Relaxed structures from a DFT study of an adatom of O on free-standing monolayer 1T-PtS2

They can include metastable forms and reference structures, such as a clean host or a free molecule. Learned potentials proposed many of the starting structures, and made any amorphous part.

A slab (OPt25S50, charge -1, net moment 1 μB), relaxed in r2SCAN+rVV10:
76
Lattice="17.6178 0 0 -8.8089 15.2574 0 0 0 18" pbc="T T F"
S 1.832 1.058 7.034
S 12.266 1.058 7.032
S 7.048 10.092 7.029
S 5.304 1.021 7.076
S 8.793 1.022 7.074
S 15.855 1.018 7.112
S 0.002 4.07 7.092
S 3.537 4.083 7.075
S 7.049 4.069 7.076
S 10.561 4.084 7.074
S 14.097 4.07 7.093
S -1.76 7.121 7.086
S 1.764 7.121 7.088
S 5.281 7.104 7.073
S 8.817 7.104 7.074
S 12.334 7.121 7.088
S -3.522 10.173 7.086
S 0.002 10.173 7.085
S 3.525 10.174 7.091
S 10.573 10.174 7.092
S -5.283 13.225 7.093
S -1.759 13.225 7.089
S 1.764 13.224 7.092
S 5.287 13.227 7.111
S 8.813 13.225 7.109
Pt 0.037 0.02 8.34
Pt 3.532 0.005 8.327
Pt 7.049 0.002 8.332
Pt 10.566 0.004 8.326
Pt 14.058 0.025 8.345
Pt -1.759 3.055 8.344
Pt 1.77 3.057 8.326
Pt 5.288 3.053 8.323
Pt 8.811 3.053 8.323
Pt 12.329 3.057 8.327
Pt -3.522 6.104 8.334
Pt 0.002 6.105 8.334
Pt 3.526 6.104 8.331
Pt 7.049 6.104 8.322
Pt 10.572 6.104 8.331
Pt 5.287 9.148 8.324
Pt 8.811 9.149 8.325
Pt -5.283 9.156 8.334
Pt -1.76 9.156 8.331
Pt 1.764 9.156 8.333
Pt -7.042 12.206 8.343
Pt -3.521 12.207 8.334
Pt 0.002 12.207 8.334
Pt 3.524 12.206 8.342
Pt 7.051 12.165 8.338
S 7.052 14.239 9.496
S 0.017 2.045 9.583
S 3.528 2.038 9.567
S 7.05 2.036 9.571
S 10.57 2.037 9.566
S 14.084 2.049 9.587
S -1.759 5.094 9.582
S 1.763 5.094 9.584
S 5.288 5.087 9.571
S 8.81 5.087 9.57
S 12.334 5.095 9.584
S -3.519 8.14 9.579
S 0 8.14 9.579
S 3.521 8.136 9.583
S 7.049 8.135 9.564
S 10.579 8.135 9.584
S -5.276 11.186 9.583
S -1.759 11.187 9.579
S 1.759 11.187 9.581
S 5.287 11.172 9.58
S 8.815 11.173 9.584
S -7.028 14.247 9.585
S -3.515 14.238 9.585
S -0.004 14.238 9.585
S 3.509 14.248 9.585
O 7.068 14.233 10.971

A slab (OPt25S50, charge -1, net moment 1 μB), relaxed in HSE06:
76
Lattice="17.6268 0 0 -8.8134 15.2653 0 0 0 18" pbc="T T F"
S 1.848 1.066 7.039
S 12.252 1.068 7.036
S 7.051 10.077 7.036
S 5.306 1.022 7.091
S 8.796 1.022 7.09
S 15.864 1.012 7.137
S 0.001 4.071 7.106
S 3.538 4.083 7.09
S 7.051 4.07 7.09
S 10.564 4.084 7.09
S 14.102 4.071 7.105
S -1.762 7.124 7.097
S 1.765 7.123 7.101
S 5.284 7.106 7.089
S 8.819 7.106 7.089
S 12.338 7.123 7.1
S -3.525 10.177 7.097
S 0.001 10.177 7.097
S 3.526 10.177 7.105
S 10.577 10.177 7.104
S -5.287 13.23 7.105
S -1.762 13.232 7.101
S 1.764 13.23 7.106
S 5.295 13.234 7.137
S 8.809 13.233 7.136
Pt 0.042 0.023 8.337
Pt 3.537 0.005 8.318
Pt 7.051 0 8.327
Pt 10.565 0.005 8.317
Pt 14.059 0.026 8.339
Pt -1.762 3.056 8.339
Pt 1.773 3.06 8.317
Pt 5.291 3.055 8.317
Pt 8.811 3.055 8.317
Pt 12.33 3.061 8.317
Pt -3.524 6.107 8.326
Pt 0.001 6.107 8.326
Pt 3.526 6.106 8.326
Pt 7.051 6.103 8.316
Pt 10.577 6.106 8.326
Pt 5.287 9.147 8.316
Pt 8.816 9.147 8.315
Pt -5.286 9.159 8.325
Pt -1.762 9.159 8.322
Pt 1.763 9.159 8.326
Pt -7.048 12.211 8.338
Pt -3.524 12.212 8.326
Pt 0 12.212 8.326
Pt 3.524 12.212 8.339
Pt 7.053 12.163 8.336
S 3.531 2.038 9.539
S 7.051 2.036 9.547
S 10.571 2.039 9.538
S 5.289 5.088 9.546
S 8.814 5.089 9.546
S -3.521 8.143 9.549
S -0.002 8.143 9.55
S 7.052 8.135 9.537
S -1.762 11.191 9.55
S 7.054 14.248 9.5
S 0.023 2.055 9.554
S 14.08 2.057 9.555
S -1.762 5.099 9.554
S 1.761 5.097 9.558
S 12.342 5.098 9.557
S 3.518 8.14 9.557
S 10.586 8.14 9.557
S -5.279 11.189 9.554
S 1.755 11.19 9.554
S 5.283 11.165 9.552
S 8.821 11.164 9.552
S -3.519 14.241 9.558
S -0.005 14.241 9.558
S -7.022 14.256 9.553
S 3.497 14.258 9.554
O 7.062 14.247 10.964

A slab (OPt25S50, charge -1, net moment 1 μB), relaxed in HSE06:
76
Lattice="17.6268 0 0 -8.8134 15.2653 0 0 0 18" pbc="T T F"
S 8.825 1.049 7.438
S 12.343 1.031 7.447
S 14.089 4.068 7.439
S -1.727 13.236 7.447
S 5.288 1.057 7.497
S 0.022 4.041 7.535
S 7.024 4.078 7.51
S 10.554 4.094 7.46
S -1.754 7.109 7.453
S 1.773 7.107 7.505
S 5.282 7.124 7.545
S 8.79 7.147 7.528
S 12.31 7.122 7.458
S -3.522 10.173 7.465
S 0.022 10.169 7.465
S 3.541 10.173 7.523
S 1.783 13.235 7.455
S -5.123 13.308 7.459
S 15.895 0.987 7.554
S 3.503 4.035 7.574
S 7.053 10.213 7.619
S 10.517 10.194 7.576
S 5.315 13.226 7.555
S 1.711 0.934 7.745
S 8.832 13.281 7.803
Pt 7.081 0.009 8.673
Pt 10.578 0.011 8.671
Pt 14.07 0.011 8.737
Pt 8.81 3.064 8.698
Pt 12.324 3.067 8.673
Pt 15.838 3.071 8.719
Pt -0.003 6.1 8.717
Pt 10.565 6.116 8.712
Pt 14.092 6.109 8.67
Pt -1.752 9.149 8.679
Pt -5.285 9.153 8.702
Pt 1.764 9.151 8.72
Pt -3.465 12.2 8.703
Pt 0.025 12.209 8.683
Pt 3.518 12.211 8.735
Pt 1.748 3.036 8.835
Pt 5.286 3.052 8.772
Pt 3.517 6.097 8.761
Pt 7.038 6.107 8.761
Pt 5.278 9.157 8.784
Pt 8.793 9.164 8.816
Pt -5.225 15.224 8.83
Pt -6.975 12.202 8.885
Pt 7.029 12.218 8.885
Pt 17.497 0.067 8.978
S 7.077 2.023 9.936
S 10.576 2.042 9.904
S 14.06 2.067 9.929
S -1.792 5.109 9.92
S 12.34 5.093 9.906
S -3.508 8.129 9.9
S -0.009 8.137 9.925
S -1.713 11.165 9.922
S 1.754 11.184 9.943
S -3.402 14.223 9.946
S 0.021 14.248 9.894
S 3.488 14.261 9.934
S 1.743 5.112 9.988
S 5.278 5.093 10.003
S 8.816 5.084 9.952
S 3.501 8.133 9.977
S 7.024 8.122 10.02
S 10.6 8.134 9.962
S -5.171 11.141 9.957
S 5.225 11.178 10.023
S 3.545 2.032 10.051
S -0.09 2.158 10.074
S 6.9 14.271 10.098
S 8.665 11.097 10.177
S -6.512 13.957 10.272
O -7.824 14.74 10.562

A slab (OPt25S50, charge -2), relaxed in r2SCAN+rVV10:
76
Lattice="17.6178 0 0 -8.8089 15.2574 0 0 0 18" pbc="T T F"
S 11.937 1.247 6.794
S 5.283 1.034 7.13
S 8.747 1.035 7.063
S 14.118 4.049 7.094
S 7.008 4.093 7.119
S 10.526 4.116 7.063
S -1.737 7.107 7.113
S 8.795 7.116 7.13
S 12.329 7.118 7.114
S -3.509 10.165 7.117
S 0.026 10.159 7.113
S -1.76 13.229 7.114
S 1.792 13.214 7.094
S 1.802 1.034 7.169
S 0.024 4.046 7.171
S 3.514 4.073 7.174
S 1.779 7.112 7.158
S 5.278 7.129 7.174
S 7.054 10.131 7.169
S 3.557 10.165 7.171
S 10.578 10.177 7.181
S -5.285 13.216 7.18
S 15.908 0.925 7.264
S 5.392 13.226 7.264
S 8.828 13.214 7.31
Pt 10.543 0.027 8.273
Pt 14.074 0.013 8.345
Pt 8.792 3.063 8.319
Pt 12.297 3.064 8.273
Pt -3.514 6.086 8.343
Pt 0.021 12.209 8.343
Pt 7.045 0.001 8.364
Pt 1.764 3.042 8.437
Pt 15.854 3.022 8.392
Pt 5.282 3.055 8.394
Pt 0.006 6.092 8.39
Pt 3.524 6.104 8.421
Pt 7.044 6.107 8.394
Pt 10.57 6.107 8.364
Pt -5.262 9.141 8.381
Pt -1.743 9.145 8.358
Pt 8.828 9.138 8.409
Pt 1.775 9.157 8.39
Pt 5.296 9.16 8.437
Pt -3.499 12.195 8.381
Pt 3.55 12.225 8.393
Pt -5.26 15.252 8.409
Pt -7.01 12.186 8.477
Pt 7.102 12.199 8.551
Pt -8.774 15.215 8.551
S 10.556 2.044 9.518
S 14.018 2.014 9.521
S 3.505 14.319 9.521
S 7.062 2.031 9.602
S -1.775 5.085 9.611
S 8.821 5.077 9.603
S 12.351 5.075 9.593
S -3.498 8.117 9.601
S 0.001 8.138 9.622
S -1.73 11.179 9.601
S 1.757 11.203 9.611
S 0.02 14.232 9.593
S -0.006 2.048 9.697
S 3.545 2.023 9.662
S 1.754 5.093 9.669
S 5.291 5.084 9.657
S 3.515 8.143 9.669
S 7.069 8.127 9.662
S 10.609 8.136 9.652
S 8.871 11.111 9.722
S -5.217 11.151 9.661
S 5.272 11.19 9.697
S -6.947 14.228 9.722
S -3.502 14.21 9.651
S 7.38 14.05 10.068
O 8.23 13.559 11.206

A slab (OPt25S50, charge -2), relaxed in r2SCAN+rVV10:
76
Lattice="17.6178 0 0 -8.8089 15.2574 0 0 0 18" pbc="T T F"
S 2.176 1.257 6.921
S 5.357 1.042 7.19
S -0.021 4.05 7.231
S 3.58 4.119 7.19
S 1.773 7.122 7.25
S -5.312 13.215 7.231
S -1.755 13.232 7.249
S 8.825 1.037 7.268
S 12.308 1.038 7.316
S 14.077 4.05 7.315
S 7.097 4.098 7.254
S 10.591 4.077 7.314
S -1.781 7.11 7.252
S 5.31 7.124 7.268
S 8.826 7.134 7.314
S 12.323 7.115 7.3
S 7.053 10.141 7.317
S -3.542 10.16 7.252
S -0.008 10.168 7.255
S 3.526 10.182 7.323
S 10.545 10.166 7.315
S 1.772 13.22 7.323
S 15.807 0.925 7.419
S 8.704 13.227 7.419
S 5.276 13.218 7.461
Pt 3.557 0.031 8.401
Pt 1.805 3.066 8.401
Pt 0.012 0.007 8.491
Pt 7.056 0.005 8.498
Pt 15.868 3.025 8.536
Pt 5.31 3.066 8.45
Pt 8.82 3.059 8.532
Pt -3.521 6.096 8.533
Pt -0.001 6.088 8.479
Pt 3.532 6.109 8.498
Pt 7.058 6.109 8.532
Pt -1.773 9.149 8.497
Pt 1.746 9.143 8.519
Pt -5.29 9.161 8.533
Pt -3.537 12.213 8.478
Pt -0.018 12.199 8.519
Pt 10.554 12.23 8.536
Pt 10.549 -0.001 8.554
Pt 12.339 3.047 8.582
Pt 10.578 6.108 8.562
Pt 5.273 9.136 8.554
Pt 8.808 9.163 8.582
Pt 3.491 12.188 8.621
Pt 7.005 12.196 8.709
Pt 5.256 15.227 8.709
S 3.546 2.048 9.646
S 0.09 2.015 9.655
S 7.038 2.034 9.736
S 1.752 5.074 9.724
S 5.28 5.079 9.736
S -0.017 8.119 9.738
S -1.786 11.184 9.738
S -3.539 14.239 9.724
S -7.02 14.328 9.655
S 10.554 2.028 9.804
S 14.11 2.057 9.846
S -1.738 5.09 9.751
S 8.81 5.087 9.795
S 12.348 5.097 9.812
S -3.515 8.143 9.764
S 3.49 8.136 9.792
S 7.033 8.127 9.804
S 10.588 8.146 9.812
S -5.27 11.207 9.751
S 1.698 11.152 9.801
S 8.836 11.192 9.845
S -0.018 14.213 9.791
S 5.218 11.104 9.877
S 3.416 14.225 9.878
S 6.46 13.901 10.3
O 7.558 14.536 11.079

A slab (OPt25S50, charge -2), relaxed in r2SCAN+rVV10:
76
Lattice="17.6178 0 0 -8.8089 15.2574 0 0 0 18" pbc="T T F"
S 3.923 4.299 6.796
S 5.257 1.007 7.098
S 8.807 1.022 7.12
S 7.11 4.085 7.069
S 10.572 4.084 7.136
S 1.739 7.1 7.098
S 8.848 7.142 7.125
S 5.331 7.166 7.069
S -0.025 10.156 7.117
S 3.527 10.167 7.12
S 7.061 10.165 7.136
S -1.787 13.209 7.117
S 1.747 13.214 7.122
S 12.331 1.009 7.184
S 14.053 4.085 7.171
S -1.787 7.096 7.174
S 12.341 7.123 7.179
S -3.541 10.161 7.162
S 10.578 10.178 7.179
S -5.318 13.213 7.174
S 5.278 13.226 7.184
S 8.802 13.179 7.171
S 1.656 1.017 7.26
S 15.836 1.006 7.31
S -0.053 3.977 7.26
Pt 7.026 0.001 8.348
Pt 1.784 3.064 8.336
Pt 5.313 3.077 8.277
Pt 3.56 6.114 8.277
Pt 7.064 6.113 8.326
Pt 1.752 9.136 8.348
Pt 3.497 0.017 8.393
Pt 12.307 3.044 8.413
Pt 8.811 3.051 8.371
Pt 0.002 6.071 8.393
Pt 10.574 6.104 8.4
Pt 14.092 6.092 8.44
Pt -1.768 9.142 8.394
Pt -5.286 9.154 8.425
Pt 5.286 9.157 8.371
Pt 8.812 9.156 8.4
Pt -3.537 12.207 8.394
Pt -0.019 12.195 8.363
Pt 3.501 12.191 8.386
Pt 7.028 12.187 8.413
Pt 10.56 12.21 8.44
Pt 1.738 15.245 8.386
Pt 5.248 15.236 8.479
Pt 8.754 15.25 8.55
Pt 15.822 3.008 8.55
S 3.54 2.112 9.519
S 1.837 5.061 9.52
S 5.299 5.094 9.524
S 7.026 2.024 9.598
S 8.794 5.081 9.609
S 0.013 8.133 9.614
S 3.505 8.124 9.599
S 7.035 8.127 9.609
S -1.763 11.188 9.627
S 1.736 11.167 9.607
S -0.032 14.229 9.607
S -3.521 14.253 9.614
S 10.55 2.002 9.657
S 13.996 2.02 9.724
S -1.755 5.096 9.697
S 12.312 5.073 9.666
S -3.516 8.142 9.673
S 10.566 8.134 9.662
S -5.277 11.193 9.673
S 5.247 11.187 9.657
S 8.787 11.178 9.666
S -7.034 14.241 9.697
S 3.457 14.201 9.665
S 6.986 14.162 9.724
S -0.331 1.843 10.066
O 16.435 1.351 11.204

A slab (OPt25S50, charge -2), relaxed in HSE06:
76
Lattice="17.6268 0 0 -8.8134 15.2653 0 0 0 18" pbc="T T F"
S 5.316 1.024 7.028
S 8.786 1.024 7.026
S 1.883 1.087 6.967
S 12.212 1.091 6.958
S 3.545 4.092 7.028
S 7.051 4.071 7.026
S 10.557 4.093 7.025
S -1.761 7.121 7.04
S 1.767 7.123 7.047
S 5.28 7.097 7.028
S 8.823 7.097 7.026
S 12.337 7.123 7.045
S 7.051 10.036 6.963
S -3.526 10.179 7.04
S 0.005 10.179 7.041
S -1.761 13.234 7.046
S -0.003 4.063 7.069
S 14.107 4.064 7.067
S 3.532 10.186 7.07
S 10.574 10.185 7.068
S -5.295 13.23 7.069
S 1.774 13.23 7.069
S 15.866 0.993 7.173
S 5.314 13.243 7.175
S 8.794 13.242 7.172
Pt 0.073 0.041 8.347
Pt 3.54 0.006 8.271
Pt 7.051 0.001 8.272
Pt 10.563 0.007 8.268
Pt 14.032 0.043 8.347
Pt -1.762 3.057 8.322
Pt 1.775 3.061 8.271
Pt 5.291 3.055 8.256
Pt 8.812 3.055 8.253
Pt 12.327 3.062 8.267
Pt -3.524 6.107 8.274
Pt 0.001 6.108 8.275
Pt 3.527 6.106 8.273
Pt 7.052 6.104 8.255
Pt 10.576 6.106 8.271
Pt 5.288 9.146 8.271
Pt 8.816 9.145 8.269
Pt -5.285 9.159 8.274
Pt -1.761 9.16 8.264
Pt 1.764 9.16 8.276
Pt 7.055 12.128 8.347
Pt -7.046 12.21 8.322
Pt -3.523 12.212 8.275
Pt 0.001 12.212 8.275
Pt 3.525 12.212 8.323
S 3.536 2.041 9.483
S 7.052 2.037 9.485
S 10.567 2.042 9.48
S 0.036 2.079 9.539
S 14.065 2.081 9.536
S -1.762 5.118 9.513
S 1.762 5.107 9.513
S 5.29 5.088 9.486
S 8.814 5.088 9.485
S 12.342 5.108 9.511
S -3.517 8.145 9.494
S -0.005 8.146 9.495
S 3.51 8.134 9.513
S 7.053 8.13 9.482
S 10.595 8.134 9.512
S 5.27 11.142 9.539
S 8.836 11.141 9.539
S -5.261 11.18 9.514
S -1.761 11.187 9.495
S 1.739 11.181 9.514
S -3.509 14.236 9.513
S -0.014 14.237 9.512
S -6.994 14.257 9.538
S 3.47 14.26 9.537
S 7.06 14.247 9.573
O 7.074 14.248 11.042

A slab (OPt25S50, charge -1, net moment 1 μB), relaxed in HSE06:
76
Lattice="17.6268 0 0 -8.8134 15.2653 0 0 0 18" pbc="T T F"
S 12.293 1.039 7.328
S 15.718 1.103 7.279
S 14.061 4.101 7.328
S 5.292 1.045 7.427
S 8.801 1.041 7.368
S 0.023 4.05 7.409
S 7.022 4.082 7.433
S 10.534 4.096 7.367
S -1.76 7.118 7.365
S 1.78 7.11 7.397
S 5.292 7.122 7.435
S 8.789 7.144 7.433
S 12.313 7.124 7.368
S -3.521 10.179 7.403
S 0.015 10.169 7.373
S 3.546 10.17 7.397
S 10.555 10.161 7.427
S -1.762 13.226 7.402
S 1.77 13.231 7.365
S 5.318 13.222 7.409
S 3.521 4.044 7.465
S 7.073 10.195 7.465
S -5.273 13.222 7.531
S 1.761 0.932 7.608
S 8.887 13.275 7.608
Pt 7.07 0.002 8.621
Pt 10.568 0.007 8.583
Pt 14.061 0.023 8.573
Pt 8.802 3.061 8.618
Pt 12.313 3.069 8.563
Pt 15.824 3.078 8.572
Pt 0.001 6.1 8.607
Pt 10.564 6.113 8.618
Pt 14.092 6.111 8.583
Pt -5.279 9.143 8.622
Pt -1.747 9.148 8.602
Pt 1.773 9.154 8.611
Pt 0.018 12.206 8.602
Pt 3.532 12.216 8.608
Pt 17.529 0.057 8.729
Pt 1.748 3.036 8.701
Pt 5.281 3.048 8.685
Pt 3.523 6.1 8.654
Pt 7.042 6.112 8.666
Pt 5.292 9.165 8.654
Pt 8.815 9.169 8.686
Pt -3.484 12.189 8.674
Pt 7.059 12.234 8.702
Pt -6.99 12.196 8.783
Pt -5.242 15.222 8.783
S 10.576 2.037 9.811
S 14.061 2.059 9.782
S -1.779 5.104 9.818
S 12.338 5.089 9.811
S -3.504 8.129 9.831
S 0.007 8.136 9.827
S 1.771 11.192 9.827
S 0.022 14.236 9.831
S 3.504 14.255 9.818
S 3.53 2.038 9.945
S 7.071 2.023 9.867
S -0.099 2.11 9.875
S 1.744 5.108 9.869
S 5.28 5.096 9.901
S 8.817 5.087 9.866
S 3.517 8.147 9.861
S 7.04 8.146 9.901
S 10.598 8.131 9.867
S -5.207 11.111 9.916
S -1.707 11.163 9.851
S 5.262 11.202 9.87
S 8.814 11.19 9.946
S -3.412 14.22 9.916
S 6.937 14.298 9.876
S -6.51 13.936 10.288
O -7.756 14.657 10.721

A slab (OPt25S50, charge -2), relaxed in HSE06:
76
Lattice="17.6268 0 0 -8.8134 15.2653 0 0 0 18" pbc="T T F"
S 11.916 1.262 6.801
S 8.74 1.038 7.089
S 7.005 4.098 7.149
S 10.522 4.126 7.089
S 14.124 4.052 7.115
S -1.736 7.108 7.131
S 12.333 7.12 7.135
S -3.511 10.169 7.136
S 0.028 10.163 7.131
S -1.761 13.238 7.135
S 1.791 13.221 7.115
S 1.802 1.034 7.2
S 5.285 1.037 7.159
S 0.027 4.046 7.197
S 3.515 4.075 7.206
S 1.782 7.113 7.183
S 5.28 7.132 7.206
S 8.796 7.118 7.159
S 7.057 10.136 7.2
S 3.561 10.167 7.197
S 10.582 10.18 7.202
S -5.287 13.224 7.202
S 15.924 0.924 7.294
S 5.4 13.226 7.294
S 8.836 13.218 7.339
Pt 10.538 0.031 8.268
Pt 14.084 0.011 8.348
Pt 8.792 3.067 8.325
Pt 12.294 3.071 8.268
Pt -3.516 6.089 8.342
Pt 0.02 12.214 8.342
Pt 7.047 0.001 8.37
Pt 1.764 3.043 8.446
Pt 15.86 3.021 8.395
Pt 5.283 3.056 8.405
Pt 0.005 6.095 8.393
Pt 3.525 6.107 8.43
Pt 7.046 6.11 8.405
Pt 10.574 6.11 8.37
Pt -5.264 9.145 8.381
Pt -1.743 9.149 8.355
Pt 8.833 9.141 8.416
Pt 1.776 9.162 8.393
Pt 5.298 9.164 8.446
Pt -3.5 12.2 8.381
Pt 3.552 12.233 8.395
Pt -5.262 15.258 8.416
Pt -7.009 12.189 8.48
Pt 7.113 12.199 8.559
Pt -8.77 15.219 8.559
S 10.559 2.046 9.495
S 14.017 2.023 9.495
S 3.494 14.329 9.495
S 7.064 2.031 9.592
S -1.778 5.089 9.591
S 5.292 5.087 9.648
S 8.825 5.08 9.592
S 12.357 5.086 9.577
S -3.498 8.122 9.58
S -0.001 8.143 9.602
S 10.617 8.138 9.633
S -5.216 11.154 9.641
S -1.731 11.182 9.58
S 1.755 11.208 9.591
S -3.501 14.215 9.633
S 0.012 14.234 9.577
S -0.008 2.049 9.683
S 3.545 2.022 9.651
S 1.752 5.097 9.656
S 3.513 8.148 9.656
S 7.073 8.132 9.652
S 8.885 11.114 9.709
S 5.273 11.196 9.683
S -6.944 14.228 9.709
S 7.399 14.047 10.058
O 8.232 13.566 11.199

A slab (OPt25S50, charge -1, net moment 1 μB), relaxed in HSE06:
76
Lattice="17.6268 0 0 -8.8134 15.2653 0 0 0 18" pbc="T T F"
S 1.874 1.05 7.029
S 12.282 1.051 7.028
S 7.079 10.065 7.029
S 5.331 1.007 7.074
S 8.825 1.007 7.073
S 15.892 0.992 7.136
S 0.027 4.052 7.092
S 3.565 4.067 7.074
S 7.078 4.055 7.072
S 10.592 4.067 7.073
S 14.13 4.052 7.092
S -1.735 7.107 7.077
S 1.793 7.107 7.082
S 5.311 7.092 7.074
S 8.845 7.092 7.074
S 12.364 7.107 7.082
S -3.499 10.162 7.077
S 0.029 10.162 7.077
S 3.555 10.163 7.092
S 10.602 10.163 7.092
S -5.263 13.215 7.092
S -1.735 13.217 7.082
S 1.793 13.215 7.092
S 5.325 13.22 7.136
S 8.832 13.22 7.136
Pt 0.07 0.009 8.338
Pt 14.087 0.008 8.338
Pt -1.735 3.04 8.329
Pt 1.8 3.045 8.304
Pt 5.319 3.039 8.3
Pt 8.838 3.039 8.299
Pt 12.356 3.046 8.304
Pt -3.498 6.091 8.307
Pt 0.028 6.092 8.308
Pt 3.553 6.091 8.309
Pt 7.078 6.087 8.3
Pt 10.604 6.091 8.309
Pt -5.259 9.143 8.307
Pt -1.735 9.144 8.301
Pt 1.789 9.143 8.308
Pt 5.314 9.131 8.304
Pt 8.843 9.131 8.304
Pt 7.078 12.148 8.338
Pt -7.021 12.195 8.329
Pt -3.497 12.196 8.307
Pt 0.027 12.196 8.307
Pt 3.551 12.195 8.329
Pt -1.735 15.25 8.309
Pt -5.249 15.254 8.304
Pt 1.778 15.254 8.304
S 0.051 2.045 9.546
S 3.561 2.024 9.524
S 7.078 2.02 9.529
S 10.596 2.024 9.524
S 14.105 2.045 9.546
S -1.735 5.086 9.538
S 1.787 5.083 9.541
S 5.316 5.073 9.529
S 8.841 5.073 9.529
S 12.369 5.083 9.541
S -3.494 8.128 9.529
S 0.024 8.128 9.53
S 3.543 8.123 9.541
S 7.079 8.117 9.524
S 10.614 8.123 9.541
S 5.306 11.146 9.546
S 8.851 11.146 9.547
S -5.249 11.172 9.537
S -1.735 11.174 9.529
S 1.779 11.172 9.538
S -6.989 14.24 9.547
S -3.49 14.224 9.541
S 0.02 14.224 9.541
S 3.519 14.24 9.546
S 7.078 14.232 9.507
O 7.077 14.232 10.972

A slab (OPt25S50, charge +1, net moment 1 μB), relaxed in rev-vdW-DF2:
76
Lattice="17.756 0 0 -8.878 15.3771 0 0 0 18" pbc="T T F"
S 1.797 1.034 7.058
S 5.331 1.027 7.066
S 8.876 1.029 7.067
S 12.408 1.035 7.054
S 15.983 1.02 7.063
S -0.003 4.096 7.07
S 3.555 4.107 7.066
S 7.103 4.1 7.059
S 10.649 4.103 7.066
S 14.205 4.096 7.075
S -1.774 7.174 7.072
S 1.775 7.176 7.069
S 5.32 7.17 7.065
S 8.883 7.17 7.065
S 12.431 7.175 7.072
S -3.549 10.249 7.074
S 0.001 10.249 7.073
S 7.103 10.229 7.062
S 3.549 10.256 7.065
S 10.66 10.253 7.063
S -5.323 13.323 7.07
S -1.774 13.324 7.077
S 1.775 13.326 7.077
S 5.323 13.318 7.061
S 8.893 13.314 7.056
Pt 3.554 0.004 8.31
Pt 7.103 0.002 8.32
Pt 10.648 0.007 8.315
Pt 14.188 -0.001 8.324
Pt 1.786 3.074 8.302
Pt 5.329 3.08 8.308
Pt 8.874 3.08 8.311
Pt 12.417 3.076 8.309
Pt 15.98 3.071 8.321
Pt 0.001 6.149 8.315
Pt 7.101 6.149 8.306
Pt 10.655 6.149 8.317
Pt -3.551 6.15 8.317
Pt 3.549 6.151 8.316
Pt -5.326 9.225 8.316
Pt -1.774 9.224 8.318
Pt 1.777 9.226 8.315
Pt 5.332 9.224 8.298
Pt 8.874 9.226 8.3
Pt -7.093 12.297 8.317
Pt -3.548 12.298 8.32
Pt -0.002 12.299 8.321
Pt 3.548 12.301 8.32
Pt 7.111 12.296 8.318
Pt -8.861 15.366 8.321
S 10.644 8.209 9.549
S 7.089 14.381 9.467
S 0.013 2.046 9.56
S 3.559 2.054 9.558
S 7.101 2.058 9.556
S 10.642 2.057 9.562
S 14.19 2.051 9.561
S -1.775 5.121 9.555
S 1.775 5.119 9.56
S 5.329 5.127 9.557
S 8.873 5.127 9.557
S 12.428 5.124 9.562
S -3.553 8.199 9.562
S 0.004 8.198 9.561
S 3.561 8.209 9.554
S 7.103 8.199 9.553
S -5.325 11.274 9.564
S -1.775 11.275 9.565
S 1.778 11.275 9.561
S 5.33 11.274 9.564
S 8.884 11.275 9.566
S -7.093 14.348 9.566
S -3.557 14.355 9.552
S 0.001 14.354 9.558
S 3.54 14.356 9.565
O 7.097 14.368 10.946

A slab (OPt25S50), relaxed in rev-vdW-DF2:
76
Lattice="17.756 0 0 -8.878 15.3771 0 0 0 18" pbc="T T F"
S 1.809 1.044 7.062
S 5.331 1.025 7.08
S 8.874 1.025 7.079
S 12.396 1.044 7.06
S 15.981 1.033 7.072
S 0 4.103 7.086
S 3.553 4.104 7.079
S 7.102 4.101 7.076
S 10.652 4.104 7.079
S 14.205 4.103 7.085
S -1.776 7.177 7.088
S 1.774 7.177 7.087
S 5.324 7.172 7.079
S 8.88 7.173 7.079
S 12.431 7.177 7.088
S 7.103 10.213 7.061
S -3.55 10.251 7.089
S -0.001 10.251 7.088
S 3.549 10.25 7.085
S 10.656 10.251 7.086
S -5.325 13.325 7.086
S -1.776 13.325 7.088
S 1.773 13.325 7.085
S 5.32 13.322 7.071
S 8.885 13.323 7.073
Pt 0.011 0.007 8.324
Pt 3.557 0.002 8.325
Pt 7.102 0 8.328
Pt 10.648 0.002 8.324
Pt 14.193 0.006 8.322
Pt -1.776 3.077 8.33
Pt 1.781 3.079 8.325
Pt 5.328 3.076 8.322
Pt 8.877 3.076 8.322
Pt 12.424 3.079 8.324
Pt 7.102 6.149 8.322
Pt -3.551 6.151 8.332
Pt 0 6.151 8.332
Pt 3.551 6.151 8.328
Pt 10.654 6.151 8.328
Pt -5.326 9.226 8.333
Pt -1.776 9.226 8.334
Pt 1.775 9.226 8.332
Pt 5.326 9.22 8.324
Pt 8.879 9.22 8.325
Pt -7.101 12.301 8.331
Pt -3.551 12.301 8.333
Pt 0 12.301 8.332
Pt 3.55 12.301 8.329
Pt 7.102 12.288 8.323
S 7.102 14.351 9.456
S 0.008 2.051 9.57
S 3.556 2.053 9.569
S 7.103 2.052 9.569
S 10.649 2.053 9.568
S 14.196 2.05 9.569
S -1.776 5.124 9.577
S 1.776 5.125 9.575
S 5.328 5.125 9.568
S 8.877 5.125 9.568
S 12.429 5.125 9.575
S -3.552 8.201 9.578
S 0.001 8.201 9.578
S 3.552 8.202 9.575
S 7.102 8.196 9.569
S 10.653 8.202 9.576
S -5.328 11.277 9.578
S -1.775 11.277 9.578
S 1.777 11.278 9.576
S 5.33 11.269 9.569
S 8.874 11.269 9.57
S -7.098 14.359 9.571
S -3.552 14.352 9.576
S 0.001 14.352 9.575
S 3.547 14.359 9.568
O 7.099 14.351 10.94
